Relaxed surfaces of HfPtZn2 (Fm-3m)

Miller indices refer to the conventional cell with roughly a = 6.3 Å. A slab's termination, or an adsorbate's site, needn't be the most stable one. Unless it was free, the lattice is the bulk crystal's, which may come from another functional.

A (111) slab (8 Hf, 8 Pt and 16 Zn atoms), relaxed in r2SCAN with the first 14 atoms held:
32
Lattice="4.4258 0 0 0 7.6658 0 0 0 29.4547" pbc="T T F"
Zn 2.213 1.278 12.017
Zn 0 5.111 12.017
Pt 0 0 12.921
Pt 2.213 3.833 12.921
Zn 0 2.555 13.824
Zn 2.213 6.388 13.824
Hf 2.213 1.278 14.727
Hf 0 5.111 14.727
Zn 0 0 15.631
Zn 2.213 3.833 15.631
Pt 0 2.555 16.534
Pt 2.213 6.388 16.534
Zn 2.213 1.278 17.438
Zn 0 5.111 17.438
Zn 2.213 4.021 7.413
Hf 0 6.067 7.833
Zn 0 1.122 8.334
Pt 0 3.651 8.762
Pt 2.213 7.164 8.767
Zn 2.213 2.027 9.342
Hf 2.213 4.847 10.158
Zn 0 7.186 10.471
Hf 0 2.525 11.125
Hf 2.213 3.863 18.33
Zn 2.213 6.868 18.984
Hf 0 1.542 19.296
Zn 0 4.361 20.113
Pt 2.213 2.737 20.693
Pt 0 6.889 20.688
Zn 2.213 5.267 21.121
Hf 2.213 0.321 21.622
Zn 0 2.367 22.042

A (111) slab (4 Hf, 4 Pt and 8 Zn atoms), relaxed in r2SCAN with the first 6 atoms held:
16
Lattice="4.4258 0 0 -2.2129 3.8329 0 0 0 28.5513" pbc="T T F"
Zn 2.213 1.278 12.017
Pt 0 0 12.921
Zn 0 2.555 13.824
Hf 2.213 1.278 14.727
Zn 0 0 15.631
Pt 0 2.555 16.534
Hf 0 0 7.707
Zn 0 2.555 8.257
Pt 2.213 1.278 9.277
Zn 0 0 10.298
Hf 0 2.555 11.077
Zn 2.213 1.278 17.384
Hf 0 0 18.523
Pt 2.213 1.278 19.92
Zn 0 2.555 20.15
Zn 0 0 21.152

A (311) slab (14 Hf, 14 Pt and 28 Zn atoms), relaxed in r2SCAN with the first 22 atoms held:
56
Lattice="7.6658 0 0 2.5553 8.4748 0 0 0 28.2103" pbc="T T F"
Zn 6.388 2.697 11.746
Zn 7.666 6.934 11.746
Pt 3.833 3.467 12.218
Pt 5.111 7.704 12.218
Zn 0 0 12.69
Zn 1.278 4.237 12.69
Hf 5.111 0.77 13.162
Hf 6.388 5.008 13.162
Zn 2.555 1.541 13.633
Zn 3.833 5.778 13.633
Pt 7.666 2.311 14.105
Pt 8.943 6.549 14.105
Zn 5.111 3.082 14.577
Zn 6.388 7.319 14.577
Hf 2.555 3.852 15.049
Hf 3.833 8.09 15.049
Zn 6.388 0.385 15.521
Zn 7.666 4.623 15.521
Pt 3.833 1.156 15.992
Pt 5.111 5.393 15.992
Zn 1.278 1.926 16.464
Zn 2.555 6.164 16.464
Hf 2.907 8.404 7.872
Zn 5.212 0.842 8.025
Zn 6.386 4.921 8.08
Zn 8.61 6.496 8.472
Zn 1.85 4.016 8.596
Pt 2.472 1.442 8.671
Zn 7.191 2.52 8.719
Pt 3.758 5.921 8.661
Hf 6.095 7.421 9.132
Hf 4.474 3.285 9.27
Zn 3.76 8.106 10.256
Pt 6.439 0.335 10.402
Pt 7.638 4.632 10.464
Zn 3.937 1.087 10.833
Zn 5.151 5.437 10.846
Hf 1.38 2.232 10.949
Hf 2.418 5.863 10.927
Hf 6.286 2.391 17.262
Hf 7.803 7.235 17.284
Zn 3.728 3.536 17.377
Zn 5.07 7.66 17.364
Pt 2.583 8.465 17.746
Pt 8.892 4.287 17.808
Zn 6.461 4.991 17.954
Hf 3.192 1.337 18.94
Hf 4.126 5.676 19.079
Zn 8.14 2.103 19.492
Pt 5.194 3.181 19.539
Pt 6.463 7.176 19.549
Zn 5.816 0.607 19.614
Zn 9.277 6.602 19.739
Zn 3.835 8.176 20.13
Zn 2.453 3.781 20.185
Hf 7.314 4.694 20.338

A (331) slab (16 Hf, 16 Pt and 32 Zn atoms), relaxed in r2SCAN with the first 22 atoms held:
64
Lattice="8.8517 0 0 2.2129 9.6459 0 0 0 26.4875" pbc="T T F"
Zn 2.213 5.584 11.449
Zn 6.639 5.584 11.449
Pt 4.426 4.061 11.808
Pt 8.852 4.061 11.808
Zn 2.213 2.538 12.167
Zn 6.639 2.538 12.167
Hf 4.426 1.015 12.526
Hf 8.852 1.015 12.526
Zn 4.426 9.138 12.885
Zn 8.852 9.138 12.885
Pt 2.213 7.615 13.244
Pt 6.639 7.615 13.244
Zn 4.426 6.092 13.603
Zn 8.852 6.092 13.603
Hf 2.213 4.569 13.962
Hf 6.639 4.569 13.962
Zn 4.426 3.046 14.321
Zn 8.852 3.046 14.321
Pt 2.213 1.523 14.68
Pt 6.639 1.523 14.68
Zn 0 0 15.039
Zn 4.426 0 15.039
Zn 7.008 1.842 7.622
Pt 4.501 2.759 7.824
Zn 8.928 7.155 7.802
Zn 2.455 1.079 8.023
Zn 4.415 5.48 8.063
Zn 4.647 8.174 8.169
Hf 7.409 9.449 8.211
Hf 10.791 9.294 8.475
Zn 8.822 4.859 9.097
Pt 2.219 6.607 9.104
Pt 6.676 6.666 9.068
Hf 2.596 3.744 9.454
Hf 6.189 3.803 9.526
Zn 8.795 2.285 9.766
Zn 4.329 1.693 10.056
Pt 6.702 0.407 10.396
Pt 1.939 0.553 10.523
Hf 4.433 6.874 10.699
Hf 8.774 7.2 10.737
Zn 6.421 8.734 10.709
Zn 2.267 8.526 10.942
Zn 6.585 6.704 15.545
Zn 2.43 6.497 15.778
Hf 8.93 8.03 15.751
Hf 4.418 8.356 15.788
Pt 4.699 5.031 15.965
Pt 8.788 5.178 16.091
Zn 2.31 3.892 16.432
Zn 6.696 3.3 16.722
Hf 0.449 1.781 16.962
Hf 4.042 1.84 17.033
Zn 6.668 0.725 17.391
Pt 2.176 8.565 17.42
Pt 6.633 8.624 17.383
Hf 6.912 5.936 18.013
Hf 1.443 5.781 18.277
Zn 4.205 7.056 18.318
Zn 2.224 0.105 18.424
Zn 4.184 4.506 18.464
Pt 2.138 2.826 18.664
Zn 8.775 8.075 18.685
Zn 8.482 3.742 18.866

A (110) slab (7 Hf, 7 Pt and 14 Zn atoms), relaxed in r2SCAN with the first 12 atoms held:
28
Lattice="4.4258 0 0 0 6.2591 0 0 0 28.2775" pbc="T T F"
Hf 0 0 11.926
Zn 2.213 1.565 11.926
Pt 0 3.13 11.926
Zn 2.213 4.694 11.926
Pt 2.213 0 14.139
Zn 0 1.565 14.139
Hf 2.213 3.13 14.139
Zn 0 4.694 14.139
Hf 0 0 16.352
Zn 2.213 1.565 16.352
Pt 0 3.13 16.352
Zn 2.213 4.694 16.352
Zn 2.213 1.647 6.962
Zn 2.213 4.612 6.962
Hf 0 0 7.635
Pt 0 3.13 7.697
Hf 2.213 3.13 9.361
Pt 2.213 0 9.802
Zn 0 1.567 9.805
Zn 0 4.692 9.805
Pt 2.213 0 18.476
Zn 0 1.567 18.473
Zn 0 4.692 18.473
Hf 2.213 3.13 18.917
Hf 0 0 20.643
Pt 0 3.13 20.581
Zn 2.213 1.647 21.315
Zn 2.213 4.612 21.315

A (211) slab (8 Hf, 8 Pt and 16 Zn atoms), relaxed in r2SCAN with the first 16 atoms held:
32
Lattice="4.4258 0 0 0 10.841 0 0 0 23.9434" pbc="T T F"
Zn 2.213 0.903 10.055
Hf 2.213 3.614 10.055
Zn 2.213 6.324 10.055
Pt 2.213 9.034 10.055
Hf 0 0 11.333
Zn 0 2.71 11.333
Pt 0 5.421 11.333
Zn 0 8.131 11.333
Pt 2.213 1.807 12.611
Zn 2.213 4.517 12.611
Hf 2.213 7.227 12.611
Zn 2.213 9.938 12.611
Zn 0 0.903 13.888
Hf 0 3.614 13.888
Zn 0 6.324 13.888
Pt 0 9.034 13.888
Zn 2.213 2.351 7.47
Zn 2.213 7.685 7.615
Zn 0 3.517 7.701
Hf 2.213 10.474 7.733
Pt 2.213 4.954 7.826
Pt 0 1.03 8.492
Hf 0 6.275 8.562
Zn 0 9.124 8.644
Zn 2.213 8.945 15.299
Hf 2.213 0.952 15.382
Pt 2.213 6.198 15.451
Pt 0 2.274 16.117
Zn 2.213 3.71 16.243
Hf 0 7.594 16.21
Zn 0 10.384 16.328
Zn 0 4.876 16.473
